Relaxed surfaces of Hf3NiSb7 (Pnma)

Miller indices refer to the conventional cell with roughly a = 17.5 Å, b = 3.9 Å, c = 14.3 Å. A slab's termination, or an adsorbate's site, needn't be the most stable one. Unless it was free, the lattice is the bulk crystal's, which may come from another functional.

A (100) slab (12 Hf, 4 Ni and 28 Sb atoms), relaxed in RPBE:
44
Lattice="3.995 0 0 0 14.6242 0 0 0 31.8651" pbc="T T F"
Sb 2.996 3.114 7.468
Sb 2.996 6.127 7.534
Ni 0.999 4.598 8.376
Sb 2.996 9.832 8.575
Sb 2.996 13.804 8.683
Hf 0.999 1.516 9.068
Hf 0.999 7.653 9.255
Hf 0.999 11.686 9.841
Sb 0.999 4.578 10.877
Sb 2.996 2.14 11.202
Sb 2.996 7.011 11.399
Sb 0.999 14.261 11.515
Sb 0.999 9.385 11.851
Sb 2.996 11.803 12.234
Hf 2.996 4.595 13.256
Hf 2.996 0.414 13.655
Hf 2.996 8.643 14.002
Sb 0.999 2.566 14.271
Sb 0.999 6.463 14.689
Ni 2.996 11.839 14.822
Sb 0.999 13.486 15.254
Sb 0.999 10.259 15.537
Sb 2.996 4.365 16.328
Sb 2.996 1.139 16.611
Ni 0.999 2.785 17.043
Sb 2.996 8.161 17.176
Sb 2.996 12.058 17.594
Hf 0.999 5.982 17.863
Hf 0.999 14.211 18.21
Hf 0.999 10.029 18.609
Sb 0.999 2.821 19.631
Sb 2.996 5.239 20.014
Sb 2.996 0.363 20.35
Sb 0.999 7.613 20.466
Sb 0.999 12.484 20.663
Sb 2.996 10.046 20.988
Hf 2.996 2.938 22.024
Hf 2.996 6.972 22.611
Hf 2.996 13.108 22.797
Sb 0.999 0.82 23.182
Sb 0.999 4.792 23.29
Ni 2.996 10.026 23.489
Sb 0.999 8.498 24.331
Sb 0.999 11.51 24.397

A (100) slab with H added as an adsorbate (1 H, 24 Hf, 8 Ni and 56 Sb atoms), relaxed in RPBE with the first 70 atoms held:
89
Lattice="7.99 0 0 0 14.6242 0 0 0 31.8651" pbc="T T F"
Sb 2.996 3.114 6.218
Sb 6.991 3.114 6.218
Sb 2.996 6.127 6.284
Sb 6.991 6.127 6.284
Ni 0.999 4.598 7.126
Ni 4.994 4.598 7.126
Sb 2.996 9.832 7.325
Sb 6.991 9.832 7.325
Sb 2.996 13.804 7.433
Sb 6.991 13.804 7.433
Hf 0.999 1.516 7.818
Hf 4.994 1.516 7.818
Hf 0.999 7.653 8.005
Hf 4.994 7.653 8.005
Hf 0.999 11.686 8.591
Hf 4.994 11.686 8.591
Sb 0.999 4.578 9.627
Sb 4.994 4.578 9.627
Sb 2.996 2.14 9.952
Sb 6.991 2.14 9.952
Sb 2.996 7.011 10.149
Sb 6.991 7.011 10.149
Sb 0.999 14.261 10.265
Sb 4.994 14.261 10.265
Sb 0.999 9.385 10.601
Sb 4.994 9.385 10.601
Sb 2.996 11.803 10.984
Sb 6.991 11.803 10.984
Hf 2.996 4.595 12.006
Hf 6.991 4.595 12.006
Hf 2.996 0.414 12.405
Hf 6.991 0.414 12.405
Hf 2.996 8.643 12.752
Hf 6.991 8.643 12.752
Sb 0.999 2.566 13.021
Sb 4.994 2.566 13.021
Sb 0.999 6.463 13.439
Sb 4.994 6.463 13.439
Ni 2.996 11.839 13.572
Ni 6.991 11.839 13.572
Sb 0.999 13.486 14.004
Sb 4.994 13.486 14.004
Sb 0.999 10.259 14.287
Sb 4.994 10.259 14.287
Sb 2.996 4.365 15.078
Sb 6.991 4.365 15.078
Sb 2.996 1.139 15.361
Sb 6.991 1.139 15.361
Ni 0.999 2.785 15.793
Ni 4.994 2.785 15.793
Sb 2.996 8.161 15.926
Sb 6.991 8.161 15.926
Sb 2.996 12.058 16.344
Sb 6.991 12.058 16.344
Hf 0.999 5.982 16.613
Hf 4.994 5.982 16.613
Hf 0.999 14.211 16.96
Hf 4.994 14.211 16.96
Hf 0.999 10.029 17.359
Hf 4.994 10.029 17.359
Sb 0.999 2.821 18.381
Sb 4.994 2.821 18.381
Sb 2.996 5.239 18.764
Sb 6.991 5.239 18.764
Sb 2.996 0.363 19.1
Sb 6.991 0.363 19.1
Sb 0.999 7.613 19.216
Sb 4.994 7.613 19.216
Sb 0.999 12.484 19.413
Sb 4.994 12.484 19.413
Sb 2.999 10.048 19.752
Sb 6.988 10.048 19.752
Hf 3.013 2.942 20.773
Hf 6.975 2.942 20.772
Hf 2.996 6.959 21.358
Hf 6.992 6.959 21.358
Hf 3.022 13.081 21.551
Hf 6.966 13.081 21.551
Sb 4.995 0.797 21.911
Sb 0.999 4.784 22.034
Sb 1 0.839 22.096
Sb 4.994 4.782 22.061
Ni 3 10.036 22.254
Ni 6.987 10.036 22.254
Sb 4.994 8.512 23.047
Sb 0.999 8.498 23.063
Sb 0.999 11.512 23.16
Sb 4.994 11.536 23.227
H 0.997 1.184 23.788

A (100) slab with H added as an adsorbate (1 H, 24 Hf, 8 Ni and 56 Sb atoms), relaxed in RPBE with the first 70 atoms held:
89
Lattice="7.99 0 0 0 14.6242 0 0 0 31.8651" pbc="T T F"
Sb 2.996 3.114 6.218
Sb 6.991 3.114 6.218
Sb 2.996 6.127 6.284
Sb 6.991 6.127 6.284
Ni 0.999 4.598 7.126
Ni 4.994 4.598 7.126
Sb 2.996 9.832 7.325
Sb 6.991 9.832 7.325
Sb 2.996 13.804 7.433
Sb 6.991 13.804 7.433
Hf 0.999 1.516 7.818
Hf 4.994 1.516 7.818
Hf 0.999 7.653 8.005
Hf 4.994 7.653 8.005
Hf 0.999 11.686 8.591
Hf 4.994 11.686 8.591
Sb 0.999 4.578 9.627
Sb 4.994 4.578 9.627
Sb 2.996 2.14 9.952
Sb 6.991 2.14 9.952
Sb 2.996 7.011 10.149
Sb 6.991 7.011 10.149
Sb 0.999 14.261 10.265
Sb 4.994 14.261 10.265
Sb 0.999 9.385 10.601
Sb 4.994 9.385 10.601
Sb 2.996 11.803 10.984
Sb 6.991 11.803 10.984
Hf 2.996 4.595 12.006
Hf 6.991 4.595 12.006
Hf 2.996 0.414 12.405
Hf 6.991 0.414 12.405
Hf 2.996 8.643 12.752
Hf 6.991 8.643 12.752
Sb 0.999 2.566 13.021
Sb 4.994 2.566 13.021
Sb 0.999 6.463 13.439
Sb 4.994 6.463 13.439
Ni 2.996 11.839 13.572
Ni 6.991 11.839 13.572
Sb 0.999 13.486 14.004
Sb 4.994 13.486 14.004
Sb 0.999 10.259 14.287
Sb 4.994 10.259 14.287
Sb 2.996 4.365 15.078
Sb 6.991 4.365 15.078
Sb 2.996 1.139 15.361
Sb 6.991 1.139 15.361
Ni 0.999 2.785 15.793
Ni 4.994 2.785 15.793
Sb 2.996 8.161 15.926
Sb 6.991 8.161 15.926
Sb 2.996 12.058 16.344
Sb 6.991 12.058 16.344
Hf 0.999 5.982 16.613
Hf 4.994 5.982 16.613
Hf 0.999 14.211 16.96
Hf 4.994 14.211 16.96
Hf 0.999 10.029 17.359
Hf 4.994 10.029 17.359
Sb 0.999 2.821 18.381
Sb 4.994 2.821 18.381
Sb 2.996 5.239 18.764
Sb 6.991 5.239 18.764
Sb 2.996 0.363 19.1
Sb 6.991 0.363 19.1
Sb 0.999 7.613 19.216
Sb 4.994 7.613 19.216
Sb 0.999 12.484 19.413
Sb 4.994 12.484 19.413
Sb 3 10.027 19.752
Sb 6.987 10.027 19.752
Hf 3.087 3.004 20.762
Hf 6.901 3.004 20.762
Hf 3.03 6.969 21.364
Hf 6.958 6.969 21.364
Hf 2.91 13.02 21.571
Hf 7.077 13.02 21.571
Sb 4.994 0.667 21.948
H 0.999 13.913 21.92
Sb 0.999 4.829 22.113
Sb 4.994 4.815 22.134
Ni 3.002 9.989 22.255
Ni 6.986 9.989 22.255
Sb 0.999 1.916 22.567
Sb 0.999 8.408 23.145
Sb 4.994 8.484 23.085
Sb 0.999 11.37 23.239
Sb 4.994 11.509 23.178

A (100) slab with N added as an adsorbate (24 Hf, 1 N, 8 Ni and 56 Sb atoms), relaxed in RPBE with the first 70 atoms held:
89
Lattice="7.99 0 0 0 14.6242 0 0 0 31.8651" pbc="T T F"
Sb 2.996 3.114 6.218
Sb 6.991 3.114 6.218
Sb 2.996 6.127 6.284
Sb 6.991 6.127 6.284
Ni 0.999 4.598 7.126
Ni 4.994 4.598 7.126
Sb 2.996 9.832 7.325
Sb 6.991 9.832 7.325
Sb 2.996 13.804 7.433
Sb 6.991 13.804 7.433
Hf 0.999 1.516 7.818
Hf 4.994 1.516 7.818
Hf 0.999 7.653 8.005
Hf 4.994 7.653 8.005
Hf 0.999 11.686 8.591
Hf 4.994 11.686 8.591
Sb 0.999 4.578 9.627
Sb 4.994 4.578 9.627
Sb 2.996 2.14 9.952
Sb 6.991 2.14 9.952
Sb 2.996 7.011 10.149
Sb 6.991 7.011 10.149
Sb 0.999 14.261 10.265
Sb 4.994 14.261 10.265
Sb 0.999 9.385 10.601
Sb 4.994 9.385 10.601
Sb 2.996 11.803 10.984
Sb 6.991 11.803 10.984
Hf 2.996 4.595 12.006
Hf 6.991 4.595 12.006
Hf 2.996 0.414 12.405
Hf 6.991 0.414 12.405
Hf 2.996 8.643 12.752
Hf 6.991 8.643 12.752
Sb 0.999 2.566 13.021
Sb 4.994 2.566 13.021
Sb 0.999 6.463 13.439
Sb 4.994 6.463 13.439
Ni 2.996 11.839 13.572
Ni 6.991 11.839 13.572
Sb 0.999 13.486 14.004
Sb 4.994 13.486 14.004
Sb 0.999 10.259 14.287
Sb 4.994 10.259 14.287
Sb 2.996 4.365 15.078
Sb 6.991 4.365 15.078
Sb 2.996 1.139 15.361
Sb 6.991 1.139 15.361
Ni 0.999 2.785 15.793
Ni 4.994 2.785 15.793
Sb 2.996 8.161 15.926
Sb 6.991 8.161 15.926
Sb 2.996 12.058 16.344
Sb 6.991 12.058 16.344
Hf 0.999 5.982 16.613
Hf 4.994 5.982 16.613
Hf 0.999 14.211 16.96
Hf 4.994 14.211 16.96
Hf 0.999 10.029 17.359
Hf 4.994 10.029 17.359
Sb 0.999 2.821 18.381
Sb 4.994 2.821 18.381
Sb 2.996 5.239 18.764
Sb 6.991 5.239 18.764
Sb 2.996 0.363 19.1
Sb 6.991 0.363 19.1
Sb 0.999 7.613 19.216
Sb 4.994 7.613 19.216
Sb 0.999 12.484 19.413
Sb 4.994 12.484 19.413
Sb 2.998 10.015 19.775
Sb 6.989 10.015 19.775
Hf 3.099 3.002 20.779
Hf 6.889 3.002 20.779
Hf 3.043 7.005 21.364
Hf 6.944 7.005 21.364
Hf 2.84 12.983 21.669
Hf 7.147 12.983 21.669
Sb 4.994 0.746 21.927
Sb 4.994 4.846 22.136
Sb 0.999 4.897 22.122
Ni 2.947 10.171 22.312
Ni 7.04 10.171 22.312
N 0.999 13.334 22.484
Sb 0.999 2.092 22.679
Sb 0.999 8.469 23.002
Sb 4.994 8.549 23.081
Sb 4.994 11.511 23.352
Sb 0.999 11.377 23.673

A (100) slab with N added as an adsorbate (24 Hf, 1 N, 8 Ni and 56 Sb atoms), relaxed in RPBE with the first 70 atoms held:
89
Lattice="7.99 0 0 0 14.6242 0 0 0 31.8651" pbc="T T F"
Sb 2.996 3.114 6.218
Sb 6.991 3.114 6.218
Sb 2.996 6.127 6.284
Sb 6.991 6.127 6.284
Ni 0.999 4.598 7.126
Ni 4.994 4.598 7.126
Sb 2.996 9.832 7.325
Sb 6.991 9.832 7.325
Sb 2.996 13.804 7.433
Sb 6.991 13.804 7.433
Hf 0.999 1.516 7.818
Hf 4.994 1.516 7.818
Hf 0.999 7.653 8.005
Hf 4.994 7.653 8.005
Hf 0.999 11.686 8.591
Hf 4.994 11.686 8.591
Sb 0.999 4.578 9.627
Sb 4.994 4.578 9.627
Sb 2.996 2.14 9.952
Sb 6.991 2.14 9.952
Sb 2.996 7.011 10.149
Sb 6.991 7.011 10.149
Sb 0.999 14.261 10.265
Sb 4.994 14.261 10.265
Sb 0.999 9.385 10.601
Sb 4.994 9.385 10.601
Sb 2.996 11.803 10.984
Sb 6.991 11.803 10.984
Hf 2.996 4.595 12.006
Hf 6.991 4.595 12.006
Hf 2.996 0.414 12.405
Hf 6.991 0.414 12.405
Hf 2.996 8.643 12.752
Hf 6.991 8.643 12.752
Sb 0.999 2.566 13.021
Sb 4.994 2.566 13.021
Sb 0.999 6.463 13.439
Sb 4.994 6.463 13.439
Ni 2.996 11.839 13.572
Ni 6.991 11.839 13.572
Sb 0.999 13.486 14.004
Sb 4.994 13.486 14.004
Sb 0.999 10.259 14.287
Sb 4.994 10.259 14.287
Sb 2.996 4.365 15.078
Sb 6.991 4.365 15.078
Sb 2.996 1.139 15.361
Sb 6.991 1.139 15.361
Ni 0.999 2.785 15.793
Ni 4.994 2.785 15.793
Sb 2.996 8.161 15.926
Sb 6.991 8.161 15.926
Sb 2.996 12.058 16.344
Sb 6.991 12.058 16.344
Hf 0.999 5.982 16.613
Hf 4.994 5.982 16.613
Hf 0.999 14.211 16.96
Hf 4.994 14.211 16.96
Hf 0.999 10.029 17.359
Hf 4.994 10.029 17.359
Sb 0.999 2.821 18.381
Sb 4.994 2.821 18.381
Sb 2.996 5.239 18.764
Sb 6.991 5.239 18.764
Sb 2.996 0.363 19.1
Sb 6.991 0.363 19.1
Sb 0.999 7.613 19.216
Sb 4.994 7.613 19.216
Sb 0.999 12.484 19.413
Sb 4.994 12.484 19.413
Sb 2.989 10.068 19.766
Sb 6.999 10.068 19.766
Hf 2.842 3.015 20.829
Hf 7.146 3.015 20.829
Hf 3.048 6.957 21.368
Hf 6.939 6.958 21.368
Hf 3.092 13.019 21.582
Hf 6.895 13.019 21.582
N 0.999 3.02 21.694
Sb 4.994 0.844 21.919
Sb 4.994 4.757 22.055
Ni 2.951 10.075 22.301
Ni 7.036 10.075 22.3
Sb 0.999 5.137 22.617
Sb 0.999 8.43 23.054
Sb 4.994 8.498 23.095
Sb 0.999 14.387 23.068
Sb 4.994 11.458 23.287
Sb 0.999 11.452 23.474

A (100) slab (24 Hf, 8 Ni and 56 Sb atoms), relaxed in RPBE with the first 70 atoms held:
88
Lattice="7.99 0 0 0 14.6242 0 0 0 31.8651" pbc="T T F"
Sb 2.996 3.114 6.218
Sb 6.991 3.114 6.218
Sb 2.996 6.127 6.284
Sb 6.991 6.127 6.284
Ni 0.999 4.598 7.126
Ni 4.994 4.598 7.126
Sb 2.996 9.832 7.325
Sb 6.991 9.832 7.325
Sb 2.996 13.804 7.433
Sb 6.991 13.804 7.433
Hf 0.999 1.516 7.818
Hf 4.994 1.516 7.818
Hf 0.999 7.653 8.005
Hf 4.994 7.653 8.005
Hf 0.999 11.686 8.591
Hf 4.994 11.686 8.591
Sb 0.999 4.578 9.627
Sb 4.994 4.578 9.627
Sb 2.996 2.14 9.952
Sb 6.991 2.14 9.952
Sb 2.996 7.011 10.149
Sb 6.991 7.011 10.149
Sb 0.999 14.261 10.265
Sb 4.994 14.261 10.265
Sb 0.999 9.385 10.601
Sb 4.994 9.385 10.601
Sb 2.996 11.803 10.984
Sb 6.991 11.803 10.984
Hf 2.996 4.595 12.006
Hf 6.991 4.595 12.006
Hf 2.996 0.414 12.405
Hf 6.991 0.414 12.405
Hf 2.996 8.643 12.752
Hf 6.991 8.643 12.752
Sb 0.999 2.566 13.021
Sb 4.994 2.566 13.021
Sb 0.999 6.463 13.439
Sb 4.994 6.463 13.439
Ni 2.996 11.839 13.572
Ni 6.991 11.839 13.572
Sb 0.999 13.486 14.004
Sb 4.994 13.486 14.004
Sb 0.999 10.259 14.287
Sb 4.994 10.259 14.287
Sb 2.996 4.365 15.078
Sb 6.991 4.365 15.078
Sb 2.996 1.139 15.361
Sb 6.991 1.139 15.361
Ni 0.999 2.785 15.793
Ni 4.994 2.785 15.793
Sb 2.996 8.161 15.926
Sb 6.991 8.161 15.926
Sb 2.996 12.058 16.344
Sb 6.991 12.058 16.344
Hf 0.999 5.982 16.613
Hf 4.994 5.982 16.613
Hf 0.999 14.211 16.96
Hf 4.994 14.211 16.96
Hf 0.999 10.029 17.359
Hf 4.994 10.029 17.359
Sb 0.999 2.821 18.381
Sb 4.994 2.821 18.381
Sb 2.996 5.239 18.764
Sb 6.991 5.239 18.764
Sb 2.996 0.363 19.1
Sb 6.991 0.363 19.1
Sb 0.999 7.613 19.216
Sb 4.994 7.613 19.216
Sb 0.999 12.484 19.413
Sb 4.994 12.484 19.413
Sb 2.996 10.039 19.762
Sb 6.991 10.039 19.762
Hf 3.093 2.986 20.781
Hf 6.895 2.986 20.781
Hf 3.04 7.007 21.364
Hf 6.948 7.007 21.364
Hf 3.109 12.896 21.551
Hf 6.878 12.896 21.551
Sb 4.994 0.683 21.966
Sb 4.994 4.836 22.121
Sb 0.999 4.889 22.12
Ni 2.974 10.06 22.284
Ni 7.013 10.06 22.284
Sb 0.999 2.068 22.682
Sb 0.999 8.496 23.06
Sb 4.994 8.497 23.115
Sb 4.994 11.481 23.329
Sb 0.999 11.61 23.263
